Relaxed structures from a DFT study of O2 adsorbed on Al-terminated γ-TiAl(110)

They can include metastable forms and reference structures, such as a clean host or a free molecule. Learned potentials proposed many of the starting structures, and made any amorphous part.

A slab (Al48O2Ti36), relaxed in rev-vdW-DF2 with the first 48 atoms held:
86
Lattice="12.1905 0 0 -4.0635 11.2331 0 0 0 25" pbc="T T F"
Al 0 1.404 6
Al 4.064 1.404 6
Al 8.127 1.404 6
Al 0 4.212 6
Al 4.064 4.212 6
Al 8.127 4.212 6
Al 0 7.021 6
Al 4.064 7.021 6
Al 8.127 7.021 6
Al 0 9.829 6
Al 4.064 9.829 6
Al 8.127 9.829 6
Ti 2.032 0 7.404
Ti 6.095 0 7.404
Ti 10.159 0 7.404
Ti 2.032 2.808 7.404
Ti 6.095 2.808 7.404
Ti 10.159 2.808 7.404
Ti -2.032 5.617 7.404
Ti 2.032 5.617 7.404
Ti 6.095 5.617 7.404
Ti -2.032 8.425 7.404
Ti 2.032 8.425 7.404
Ti 6.095 8.425 7.404
Al 0 1.404 8.808
Al 4.064 1.404 8.808
Al 8.127 1.404 8.808
Al 0 4.212 8.808
Al 4.064 4.212 8.808
Al 8.127 4.212 8.808
Al 0 7.021 8.808
Al 4.064 7.021 8.808
Al 8.127 7.021 8.808
Al 0 9.829 8.808
Al 4.064 9.829 8.808
Al 8.127 9.829 8.808
Ti 2.032 0 10.212
Ti 6.095 0 10.212
Ti 10.159 0 10.212
Ti 2.032 2.808 10.212
Ti 6.095 2.808 10.212
Ti 10.159 2.808 10.212
Ti -2.032 5.617 10.212
Ti 2.032 5.617 10.212
Ti 6.095 5.617 10.212
Ti -2.032 8.425 10.212
Ti 2.032 8.425 10.212
Ti 6.095 8.425 10.212
Al -0.024 1.385 11.624
Al 8.133 1.41 11.62
Al -0.006 4.207 11.621
Al 8.15 4.233 11.624
Al 0.015 7.038 11.62
Al 4.046 6.984 11.635
Al 8.135 7.037 11.632
Al 4.048 9.811 11.619
Al 8.12 9.815 11.632
Al 0.018 9.866 11.637
Al 4.081 1.433 11.692
Al 4.048 4.183 11.691
Ti 6.135 0.054 13.024
Ti 10.157 2.809 12.991
Ti 1.995 5.562 13.026
Ti 6.159 5.627 13.034
Ti -1.996 5.683 12.979
Ti 2.033 8.424 13.008
Ti 6.037 8.369 13.05
Ti -2.096 11.224 13.036
Ti 6.056 11.168 12.978
Ti -1.974 8.484 13.052
Ti 1.877 2.742 13.246
Ti 6.249 2.874 13.248
Al 0.031 7.051 14.348
Al 4.033 9.798 14.348
Al -0.201 1.317 14.367
Al 8.258 1.361 14.373
Al -0.131 4.255 14.372
Al 8.323 4.302 14.368
Al 4.013 6.976 14.37
Al 8.174 7.054 14.351
Al 8.077 9.798 14.352
Al 0.054 9.872 14.372
Al 4.336 1.434 14.618
Al 3.796 4.178 14.613
O 2.881 2.525 14.865
O 5.248 3.085 14.869

A slab (Al48O2Ti36), relaxed in rev-vdW-DF2 with the first 48 atoms held:
86
Lattice="12.1905 0 0 -4.0635 11.2331 0 0 0 25" pbc="T T F"
Al 0 1.404 6
Al 4.064 1.404 6
Al 8.127 1.404 6
Al 0 4.212 6
Al 4.064 4.212 6
Al 8.127 4.212 6
Al 0 7.021 6
Al 4.064 7.021 6
Al 8.127 7.021 6
Al 0 9.829 6
Al 4.064 9.829 6
Al 8.127 9.829 6
Ti 2.032 0 7.404
Ti 6.095 0 7.404
Ti 10.159 0 7.404
Ti 2.032 2.808 7.404
Ti 6.095 2.808 7.404
Ti 10.159 2.808 7.404
Ti -2.032 5.617 7.404
Ti 2.032 5.617 7.404
Ti 6.095 5.617 7.404
Ti -2.032 8.425 7.404
Ti 2.032 8.425 7.404
Ti 6.095 8.425 7.404
Al 0 1.404 8.808
Al 4.064 1.404 8.808
Al 8.127 1.404 8.808
Al 0 4.212 8.808
Al 4.064 4.212 8.808
Al 8.127 4.212 8.808
Al 0 7.021 8.808
Al 4.064 7.021 8.808
Al 8.127 7.021 8.808
Al 0 9.829 8.808
Al 4.064 9.829 8.808
Al 8.127 9.829 8.808
Ti 2.032 0 10.212
Ti 6.095 0 10.212
Ti 10.159 0 10.212
Ti 2.032 2.808 10.212
Ti 6.095 2.808 10.212
Ti 10.159 2.808 10.212
Ti -2.032 5.617 10.212
Ti 2.032 5.617 10.212
Ti 6.095 5.617 10.212
Ti -2.032 8.425 10.212
Ti 2.032 8.425 10.212
Ti 6.095 8.425 10.212
Al -0.001 1.39 11.616
Al 8.121 1.385 11.616
Al -0.01 4.212 11.615
Al 8.137 4.213 11.615
Al 0.007 7.04 11.616
Al 8.128 7.035 11.616
Al 4.05 9.798 11.637
Al 8.127 9.829 11.629
Al 0.013 9.861 11.638
Al 4.071 1.447 11.67
Al 4.063 4.212 11.697
Al 4.056 6.978 11.67
Ti 10.155 2.772 12.898
Ti -2.028 5.654 12.898
Ti -2.01 8.484 13.009
Ti 6.074 11.174 13.008
Ti 6.12 0.038 13.066
Ti 2.029 0.067 13.059
Ti 6.231 2.849 13.141
Ti 1.897 2.851 13.145
Ti 1.897 5.576 13.141
Ti 6.229 5.574 13.144
Ti 2.008 8.388 13.065
Ti 6.098 8.358 13.058
Al 8.127 9.829 14.35
Al -0.097 1.39 14.366
Al 8.212 1.392 14.373
Al 4.074 1.471 14.375
Al 4.064 4.212 14.402
Al -0.084 7.034 14.373
Al 4.053 6.954 14.375
Al 8.224 7.034 14.366
Al 4.065 9.788 14.367
Al -0.001 9.871 14.367
Al -0.483 4.21 14.716
Al 8.616 4.215 14.718
O -1.296 4.219 16.329
O 9.428 4.218 16.331

A slab (Al48O2Ti36), relaxed in rev-vdW-DF2 with the first 48 atoms held:
86
Lattice="12.1905 0 0 -4.0635 11.2331 0 0 0 25" pbc="T T F"
Al 0 1.404 6
Al 4.064 1.404 6
Al 8.127 1.404 6
Al 0 4.212 6
Al 4.064 4.212 6
Al 8.127 4.212 6
Al 0 7.021 6
Al 4.064 7.021 6
Al 8.127 7.021 6
Al 0 9.829 6
Al 4.064 9.829 6
Al 8.127 9.829 6
Ti 2.032 0 7.404
Ti 6.095 0 7.404
Ti 10.159 0 7.404
Ti 2.032 2.808 7.404
Ti 6.095 2.808 7.404
Ti 10.159 2.808 7.404
Ti -2.032 5.617 7.404
Ti 2.032 5.617 7.404
Ti 6.095 5.617 7.404
Ti -2.032 8.425 7.404
Ti 2.032 8.425 7.404
Ti 6.095 8.425 7.404
Al 0 1.404 8.808
Al 4.064 1.404 8.808
Al 8.127 1.404 8.808
Al 0 4.212 8.808
Al 4.064 4.212 8.808
Al 8.127 4.212 8.808
Al 0 7.021 8.808
Al 4.064 7.021 8.808
Al 8.127 7.021 8.808
Al 0 9.829 8.808
Al 4.064 9.829 8.808
Al 8.127 9.829 8.808
Ti 2.032 0 10.212
Ti 6.095 0 10.212
Ti 10.159 0 10.212
Ti 2.032 2.808 10.212
Ti 6.095 2.808 10.212
Ti 10.159 2.808 10.212
Ti -2.032 5.617 10.212
Ti 2.032 5.617 10.212
Ti 6.095 5.617 10.212
Ti -2.032 8.425 10.212
Ti 2.032 8.425 10.212
Ti 6.095 8.425 10.212
Al 0.004 1.414 11.613
Al 4.052 1.361 11.644
Al 8.123 1.416 11.633
Al 0.008 4.224 11.621
Al 4.049 4.207 11.627
Al 8.126 4.204 11.638
Al 8.131 6.978 11.612
Al 4.059 9.824 11.631
Al 8.124 9.828 11.602
Al 4.06 7.024 11.653
Al 0.01 7.067 11.665
Al 0.002 9.81 11.688
Ti 10.174 0.056 12.95
Ti 6.168 8.366 12.937
Ti 2.031 2.772 13.014
Ti 6.034 2.777 13.03
Ti 10.2 2.832 13.047
Ti -1.99 5.64 13.04
Ti 2.009 5.648 13.003
Ti 6.057 5.582 13.046
Ti -2.184 8.422 13.112
Ti -2.142 11.187 13.093
Ti 2.098 11.203 13.057
Ti 2.217 8.44 13.345
Al 4.045 1.332 14.347
Al 8.123 4.201 14.332
Al 0.004 1.439 14.354
Al 8.105 1.484 14.364
Al 4.003 4.137 14.369
Al 0.026 4.239 14.36
Al 8.101 6.936 14.359
Al -0.018 7.064 14.367
Al -0.034 9.81 14.368
O 6.082 9.791 14.435
Al 4.183 6.831 14.456
Al 8.032 9.821 14.499
Al 4.212 10.043 14.581
O 3.531 8.438 14.958

A slab (Al48O2Ti36), relaxed in rev-vdW-DF2 with the first 48 atoms held:
86
Lattice="12.1905 0 0 -4.0635 11.2331 0 0 0 25" pbc="T T F"
Al 0 1.404 6
Al 4.064 1.404 6
Al 8.127 1.404 6
Al 0 4.212 6
Al 4.064 4.212 6
Al 8.127 4.212 6
Al 0 7.021 6
Al 4.064 7.021 6
Al 8.127 7.021 6
Al 0 9.829 6
Al 4.064 9.829 6
Al 8.127 9.829 6
Ti 2.032 0 7.404
Ti 6.095 0 7.404
Ti 10.159 0 7.404
Ti 2.032 2.808 7.404
Ti 6.095 2.808 7.404
Ti 10.159 2.808 7.404
Ti -2.032 5.617 7.404
Ti 2.032 5.617 7.404
Ti 6.095 5.617 7.404
Ti -2.032 8.425 7.404
Ti 2.032 8.425 7.404
Ti 6.095 8.425 7.404
Al 0 1.404 8.808
Al 4.064 1.404 8.808
Al 8.127 1.404 8.808
Al 0 4.212 8.808
Al 4.064 4.212 8.808
Al 8.127 4.212 8.808
Al 0 7.021 8.808
Al 4.064 7.021 8.808
Al 8.127 7.021 8.808
Al 0 9.829 8.808
Al 4.064 9.829 8.808
Al 8.127 9.829 8.808
Ti 2.032 0 10.212
Ti 6.095 0 10.212
Ti 10.159 0 10.212
Ti 2.032 2.808 10.212
Ti 6.095 2.808 10.212
Ti 10.159 2.808 10.212
Ti -2.032 5.617 10.212
Ti 2.032 5.617 10.212
Ti 6.095 5.617 10.212
Ti -2.032 8.425 10.212
Ti 2.032 8.425 10.212
Ti 6.095 8.425 10.212
Al -0.008 1.427 11.619
Al 4.066 1.398 11.65
Al 8.138 1.397 11.61
Al -0.002 4.223 11.628
Al 4.071 4.207 11.643
Al 8.136 4.222 11.616
Al 4.094 7.02 11.625
Al 8.114 7.009 11.612
Al 8.108 9.852 11.6
Al 0.015 7.042 11.684
Al 0.01 9.836 11.677
Al 4.043 9.794 11.661
Ti -2.164 8.47 12.944
Ti 1.954 0.035 13.049
Ti 6.16 0.007 13.043
Ti 10.167 0.012 12.994
Ti 6.17 2.793 13.012
Ti 10.13 2.823 13.004
Ti -2.021 5.65 13.04
Ti 6.127 8.418 13.049
Ti 2.011 2.827 13.067
Ti 2.036 5.587 13.059
Ti 6.097 5.6 13.059
Ti 1.93 8.474 13.423
Al 8.147 4.224 14.344
Al -0.051 1.429 14.352
Al 4.089 1.447 14.354
Al 8.171 1.416 14.356
Al 4.171 4.146 14.356
Al -0.031 4.19 14.359
O 2.485 6.873 14.423
Al 8.128 7.022 14.357
Al 4.172 9.863 14.371
Al 8.107 9.851 14.36
Al -0.13 10.04 14.406
Al 4.306 6.998 14.492
Al -0.369 6.943 14.562
O 0.493 8.449 14.963

A slab (Al48O2Ti36), relaxed in rev-vdW-DF2 with the first 48 atoms held:
86
Lattice="12.1905 0 0 -4.0635 11.2331 0 0 0 25" pbc="T T F"
Al 0 1.404 6
Al 4.064 1.404 6
Al 8.127 1.404 6
Al 0 4.212 6
Al 4.064 4.212 6
Al 8.127 4.212 6
Al 0 7.021 6
Al 4.064 7.021 6
Al 8.127 7.021 6
Al 0 9.829 6
Al 4.064 9.829 6
Al 8.127 9.829 6
Ti 2.032 0 7.404
Ti 6.095 0 7.404
Ti 10.159 0 7.404
Ti 2.032 2.808 7.404
Ti 6.095 2.808 7.404
Ti 10.159 2.808 7.404
Ti -2.032 5.617 7.404
Ti 2.032 5.617 7.404
Ti 6.095 5.617 7.404
Ti -2.032 8.425 7.404
Ti 2.032 8.425 7.404
Ti 6.095 8.425 7.404
Al 0 1.404 8.808
Al 4.064 1.404 8.808
Al 8.127 1.404 8.808
Al 0 4.212 8.808
Al 4.064 4.212 8.808
Al 8.127 4.212 8.808
Al 0 7.021 8.808
Al 4.064 7.021 8.808
Al 8.127 7.021 8.808
Al 0 9.829 8.808
Al 4.064 9.829 8.808
Al 8.127 9.829 8.808
Ti 2.032 0 10.212
Ti 6.095 0 10.212
Ti 10.159 0 10.212
Ti 2.032 2.808 10.212
Ti 6.095 2.808 10.212
Ti 10.159 2.808 10.212
Ti -2.032 5.617 10.212
Ti 2.032 5.617 10.212
Ti 6.095 5.617 10.212
Ti -2.032 8.425 10.212
Ti 2.032 8.425 10.212
Ti 6.095 8.425 10.212
Al -0.004 1.438 11.645
Al 4.052 1.372 11.611
Al 4.063 4.212 11.586
Al 8.131 6.986 11.645
Al 4.074 7.052 11.611
Al -0.001 9.816 11.638
Al 4.065 9.842 11.638
Al 8.127 9.829 11.618
Al 8.128 1.421 11.653
Al -0.007 4.204 11.673
Al 8.134 4.221 11.673
Al -0.001 7.003 11.654
Ti 2.01 0.002 13.015
Ti 10.193 0.022 12.992
Ti 2.106 2.821 13.035
Ti 5.961 2.797 12.963
Ti 2.166 5.627 12.963
Ti 6.021 5.603 13.035
Ti -2.066 8.402 12.993
Ti 6.117 8.422 13.015
Ti 6.096 0.008 13.065
Ti 2.031 8.416 13.065
Ti 10.066 2.798 13.264
Ti -1.938 5.626 13.264
Al 8.02 1.309 14.429
Al 0.03 1.383 14.373
Al 4.051 1.375 14.357
Al 0.255 4.104 14.443
Al 4.063 4.212 14.381
Al 7.872 4.32 14.443
Al 4.075 7.049 14.357
Al 8.097 7.041 14.373
Al 0.108 7.115 14.429
Al -0.061 9.844 14.352
Al 4.125 9.814 14.351
Al 8.127 9.829 14.35
O 8.873 2.872 14.885
O -0.746 5.553 14.886
